Relaxed structures: P-31m Ta2N(0001) on Cmcm SrSn(010)

2 cells of Ta2N(0001) on 2 of SrSn(010), with [11-20] along [100]; the film is strained by −1.6% and −4.0% in the plane and +3.3% along its normal. The learned potential PET-MAD placed the film on the substrate, for up to three pairs of terminations. DFT then relaxed up to 6 Å on each side of the interface, with the rest of the substrate held and the rest of the film rigid, and the same atoms of each slab alone.

The interface (18 N, 8 Sn, 8 Sr and 36 Ta atoms), relaxed in r2SCAN+rVV10:
70
Lattice="0 5.0708 0 -8.9991 0 0 0 0 38.4" pbc="T T F"
Sr -7.873 2.539 6.512
Sr -3.373 2.539 6.512
Sn -5.625 0.001 7.022
Sn -1.125 0.001 7.022
Sn -7.873 0.001 8.979
Sn -3.374 0.001 8.979
Sr -5.625 2.537 9.687
Sr -1.126 2.537 9.687
Sr -3.392 0.001 12.423
Sr -7.892 5.07 12.383
Sn -5.557 2.539 13.167
Sn -1.228 2.538 13.156
Sn -7.9 2.532 14.989
Sr -5.799 5.065 15.482
Sr -1.004 5.064 15.482
Sn -3.403 2.517 15.691
Ta -7.909 2.442 17.967
Ta -3.409 4.918 18.033
Ta -4.963 2.49 18.264
Ta -1.855 2.489 18.262
Ta -6.394 0.032 18.477
Ta -0.426 0.032 18.478
N -3.409 1.472 19.41
N -7.909 3.956 19.464
Ta -4.877 0.551 20.685
Ta -1.942 0.551 20.685
Ta -6.424 3.042 20.671
Ta -0.395 3.042 20.671
Ta -3.41 3.094 20.73
Ta -7.909 0.509 20.827
N -6.369 1.389 22.009
N -0.45 1.389 22.009
N -4.937 3.922 21.981
N -1.882 3.921 21.981
Ta -3.41 4.758 23.249
Ta -7.909 2.227 23.262
Ta -4.914 2.234 23.28
Ta -1.905 2.234 23.282
Ta -6.393 4.761 23.287
Ta -0.425 4.761 23.285
N -3.409 1.359 24.509
N -7.909 3.895 24.509
Ta -7.912 0.513 25.772
Ta -4.907 0.519 25.754
Ta -1.914 0.516 25.756
Ta -3.413 3.049 25.772
Ta -6.413 3.052 25.756
Ta -0.407 3.055 25.754
N -6.401 1.356 27.054
N -0.422 1.357 27.054
N -4.922 3.893 27.054
N -1.901 3.891 27.054
Ta -7.912 2.192 28.32
Ta -4.91 2.194 28.345
Ta -1.913 2.196 28.345
Ta -6.413 4.731 28.345
Ta -3.412 4.728 28.32
Ta -0.41 4.729 28.345
N -3.409 1.351 29.542
N -7.908 3.886 29.542
Ta -4.925 0.475 30.825
Ta -1.891 0.474 30.827
Ta -6.39 3.009 30.827
Ta -0.426 3.01 30.825
Ta -7.91 0.51 30.869
Ta -3.411 3.045 30.869
N -6.403 1.307 31.843
N -0.414 1.312 31.845
N -4.914 3.847 31.845
N -1.904 3.842 31.843

The strained slab of P-31m Ta2N(0001) alone (18 N and 36 Ta atoms), relaxed in r2SCAN+rVV10:
54
Lattice="0 5.0708 0 -8.9991 0 0 0 0 26.88" pbc="T T F"
Ta -7.91 2.216 6.709
Ta -1.842 2.348 6.746
Ta -4.979 2.35 6.75
Ta -3.41 4.752 6.709
Ta -6.341 4.885 6.748
Ta -0.481 4.884 6.75
N -3.41 1.426 7.891
N -7.91 3.961 7.891
Ta -7.909 0.546 9.187
Ta -4.895 0.569 9.159
Ta -1.926 0.57 9.159
Ta -6.425 3.105 9.159
Ta -3.409 3.082 9.186
Ta -0.395 3.105 9.159
N -6.395 1.406 10.435
N -0.425 1.407 10.435
N -4.925 3.942 10.435
N -1.895 3.942 10.435
Ta -7.909 2.252 11.694
Ta -4.914 2.256 11.722
Ta -1.905 2.256 11.724
Ta -6.404 4.791 11.724
Ta -3.41 4.787 11.694
Ta -0.415 4.791 11.722
N -3.41 1.381 12.95
N -7.909 3.917 12.95
Ta -7.913 0.536 14.213
Ta -4.907 0.541 14.194
Ta -1.914 0.539 14.197
Ta -6.414 3.074 14.197
Ta -3.413 3.071 14.213
Ta -0.408 3.077 14.194
N -6.402 1.378 15.494
N -0.423 1.38 15.495
N -4.923 3.915 15.495
N -1.902 3.913 15.494
Ta -7.913 2.214 16.76
Ta -4.91 2.216 16.785
Ta -1.914 2.218 16.785
Ta -3.413 4.75 16.76
Ta -6.413 4.753 16.785
Ta -0.411 4.752 16.785
N -3.409 1.373 17.983
N -7.909 3.908 17.983
Ta -7.911 0.532 19.31
Ta -4.926 0.497 19.266
Ta -1.891 0.496 19.267
Ta -6.391 3.031 19.267
Ta -0.426 3.033 19.266
Ta -3.411 3.068 19.31
N -6.404 1.329 20.283
N -0.415 1.334 20.286
N -4.914 3.869 20.286
N -1.904 3.865 20.283

The interface (18 N, 8 Sn, 8 Sr and 36 Ta atoms), relaxed in r2SCAN+rVV10:
70
Lattice="0 5.0708 0 -8.9991 0 0 0 0 38.4" pbc="T T F"
Sr -7.873 2.539 6.557
Sr -3.373 2.539 6.557
Sn -5.625 0.001 7.067
Sn -1.125 0.001 7.067
Sn -7.873 0.001 9.024
Sn -3.374 0.001 9.024
Sr -5.625 2.537 9.732
Sr -1.126 2.537 9.732
Sr -7.864 0.012 12.541
Sr -3.364 0.004 12.526
Sn -5.62 2.527 13.113
Sn -1.105 2.528 13.113
Sn -7.862 2.576 15.014
Sn -3.362 2.575 14.98
Sr -5.575 0.029 15.967
Sr -1.144 0.031 15.967
N -6.309 1.176 18.121
N -0.395 1.175 18.12
N -4.886 3.81 18.118
N -1.818 3.809 18.118
Ta -7.852 2.006 19.107
Ta -4.865 2.09 19.144
Ta -1.839 2.09 19.144
Ta -3.352 4.565 19.117
Ta -6.349 4.595 19.264
Ta -0.354 4.594 19.262
N -3.352 1.186 20.431
N -7.851 3.675 20.481
Ta -4.851 0.31 21.632
Ta -1.852 0.311 21.632
Ta -7.851 0.317 21.7
Ta -6.343 2.822 21.653
Ta -0.361 2.822 21.652
Ta -3.351 2.875 21.65
N -4.86 3.691 22.939
N -1.844 3.69 22.939
N -6.333 1.146 22.95
N -0.371 1.147 22.95
Ta -7.851 1.996 24.216
Ta -4.846 1.989 24.231
Ta -1.859 1.989 24.235
Ta -6.358 4.524 24.235
Ta -3.351 4.531 24.216
Ta -0.346 4.525 24.231
N -3.351 1.149 25.479
N -7.851 3.684 25.479
Ta -7.854 0.303 26.742
Ta -4.849 0.309 26.724
Ta -1.855 0.306 26.726
Ta -6.355 2.841 26.726
Ta -3.355 2.838 26.742
Ta -0.349 2.844 26.724
N -6.337 1.143 28.02
N -0.371 1.146 28.021
N -4.87 3.681 28.021
N -1.837 3.679 28.02
Ta -7.854 1.991 29.265
Ta -4.835 1.983 29.318
Ta -1.87 1.986 29.321
Ta -6.37 4.521 29.321
Ta -3.355 4.527 29.265
Ta -0.336 4.519 29.318
N -3.352 1.109 30.535
N -7.852 3.644 30.535
Ta -4.867 0.186 31.718
Ta -1.836 0.187 31.722
Ta -6.335 2.722 31.722
Ta -0.367 2.722 31.718
Ta -7.856 0.227 31.83
Ta -3.357 2.762 31.83

The strained slab of P-31m Ta2N(0001) alone (18 N and 36 Ta atoms), relaxed in r2SCAN+rVV10:
54
Lattice="0 5.0708 0 -8.9991 0 0 0 0 26.88" pbc="T T F"
N -6.338 1.207 6.652
N -0.361 1.207 6.652
N -4.861 3.742 6.652
N -1.838 3.742 6.652
Ta -7.849 2.006 7.588
Ta -4.87 2.046 7.633
Ta -1.829 2.045 7.633
Ta -3.349 4.542 7.588
Ta -6.329 4.581 7.633
Ta -0.371 4.581 7.633
N -3.349 1.164 8.91
N -7.849 3.699 8.91
Ta -7.849 0.329 10.117
Ta -4.859 0.303 10.096
Ta -1.84 0.303 10.096
Ta -6.34 2.839 10.096
Ta -0.359 2.839 10.096
Ta -3.349 2.865 10.117
N -6.34 1.153 11.399
N -0.359 1.155 11.399
N -4.859 3.69 11.399
N -1.84 3.689 11.399
Ta -7.848 1.998 12.671
Ta -4.843 1.992 12.686
Ta -1.856 1.991 12.689
Ta -6.356 4.527 12.689
Ta -3.349 4.534 12.671
Ta -0.343 4.527 12.686
N -3.349 1.151 13.934
N -7.848 3.686 13.934
Ta -7.852 0.305 15.197
Ta -4.846 0.311 15.178
Ta -1.853 0.308 15.181
Ta -6.352 2.844 15.181
Ta -3.352 2.841 15.197
Ta -0.346 2.846 15.178
N -6.334 1.146 16.474
N -0.368 1.148 16.476
N -4.868 3.684 16.476
N -1.835 3.681 16.474
Ta -7.852 1.994 17.72
Ta -3.352 4.529 17.72
Ta -4.832 1.986 17.772
Ta -1.867 1.988 17.776
Ta -6.367 4.524 17.776
Ta -0.333 4.521 17.772
N -3.35 1.111 18.99
N -7.849 3.647 18.99
Ta -4.864 0.189 20.173
Ta -1.833 0.189 20.177
Ta -6.332 2.725 20.177
Ta -0.365 2.724 20.173
Ta -7.854 0.23 20.285
Ta -3.354 2.765 20.285

The interface (18 N, 8 Sn, 8 Sr and 36 Ta atoms), relaxed in r2SCAN+rVV10:
70
Lattice="0 5.0708 0 -8.9991 0 0 0 0 40.32" pbc="T T F"
Sr -7.873 2.539 7.333
Sr -3.373 2.539 7.333
Sn -5.625 0.001 7.843
Sn -1.125 0.001 7.843
Sn -7.873 0.001 9.8
Sn -3.374 0.001 9.8
Sr -5.625 2.537 10.508
Sr -1.126 2.537 10.508
Sr -7.956 0.071 13.21
Sr -3.438 0.063 13.228
Sn -5.682 2.621 13.894
Sn -1.22 2.587 13.92
Sn -7.947 2.639 15.782
Sn -3.464 2.639 15.889
Sr -5.792 0.127 16.351
Sr -1.229 0.071 16.41
N -0.721 1.548 18.35
N -5.482 4.041 18.469
Ta -8.139 2.489 18.956
Ta -3.716 4.868 19.356
Ta -2.143 2.445 19.458
Ta -6.646 0.102 19.614
Ta -5.106 2.406 19.557
Ta -0.629 5.013 19.58
N -8.098 3.948 20.617
N -3.607 1.443 20.706
Ta -6.652 3.056 21.847
Ta -0.607 3.059 21.843
Ta -5.11 0.546 21.928
Ta -2.138 0.56 21.897
Ta -8.132 0.539 22.001
Ta -3.628 3.111 21.966
N -6.607 1.401 23.211
N -0.658 1.411 23.203
N -5.166 3.922 23.196
N -2.085 3.932 23.189
Ta -8.127 2.235 24.466
Ta -5.121 2.229 24.481
Ta -2.135 2.228 24.484
Ta -6.634 4.763 24.484
Ta -3.627 4.77 24.466
Ta -0.622 4.764 24.481
N -3.627 1.388 25.729
N -8.127 3.923 25.729
Ta -8.13 0.542 26.992
Ta -5.125 0.548 26.973
Ta -2.131 0.545 26.976
Ta -6.631 3.08 26.976
Ta -3.631 3.077 26.992
Ta -0.625 3.083 26.973
N -6.618 1.385 28.266
N -0.639 1.384 28.271
N -5.139 3.919 28.271
N -2.118 3.92 28.266
Ta -8.129 2.22 29.538
Ta -3.629 4.755 29.538
Ta -5.125 2.219 29.571
Ta -2.136 2.222 29.558
Ta -6.635 4.758 29.558
Ta -0.625 4.754 29.571
N -3.628 1.376 30.77
N -8.128 3.911 30.77
Ta -5.133 0.5 32.046
Ta -2.112 0.512 32.019
Ta -6.611 3.047 32.019
Ta -0.633 3.035 32.046
Ta -8.1 0.542 32.087
Ta -3.6 3.078 32.087
N -6.588 1.36 33.048
N -2.089 3.895 33.048

The strained slab of P-31m Ta2N(0001) alone (18 N and 36 Ta atoms), relaxed in r2SCAN+rVV10:
54
Lattice="0 5.0708 0 -8.9991 0 0 0 0 28" pbc="T T F"
N -0.706 1.509 6.694
N -5.205 4.044 6.694
Ta -8.212 2.301 7.71
Ta -2.155 2.379 7.738
Ta -3.712 4.836 7.71
Ta -6.655 4.914 7.738
Ta -5.218 2.371 7.778
Ta -0.719 4.906 7.778
N -3.685 1.486 8.983
N -8.185 4.021 8.983
Ta -8.194 0.637 10.205
Ta -5.189 0.619 10.178
Ta -2.188 0.63 10.171
Ta -6.688 3.165 10.171
Ta -3.695 3.172 10.205
Ta -0.689 3.155 10.178
N -6.678 1.473 11.47
N -0.703 1.472 11.467
N -5.203 4.007 11.467
N -2.179 4.009 11.47
Ta -8.188 2.317 12.737
Ta -3.688 4.853 12.737
Ta -5.182 2.311 12.752
Ta -2.196 2.311 12.755
Ta -6.695 4.846 12.755
Ta -0.683 4.846 12.752
N -3.688 1.47 14
N -8.188 4.006 14
Ta -5.186 0.63 15.244
Ta -2.192 0.628 15.247
Ta -6.692 3.163 15.247
Ta -0.686 3.166 15.244
Ta -8.191 0.625 15.263
Ta -3.692 3.16 15.263
N -6.678 1.467 16.537
N -0.7 1.466 16.542
N -5.2 4.002 16.542
N -2.179 4.003 16.537
Ta -8.19 2.302 17.809
Ta -5.186 2.301 17.842
Ta -2.197 2.305 17.829
Ta -6.696 4.84 17.829
Ta -3.69 4.838 17.809
Ta -0.686 4.837 17.842
N -3.689 1.458 19.041
N -8.189 3.993 19.041
Ta -5.194 0.583 20.317
Ta -2.173 0.594 20.29
Ta -6.672 3.13 20.29
Ta -0.694 3.118 20.317
Ta -8.161 0.625 20.358
Ta -3.661 3.16 20.358
N -6.649 1.442 21.319
N -2.15 3.978 21.319
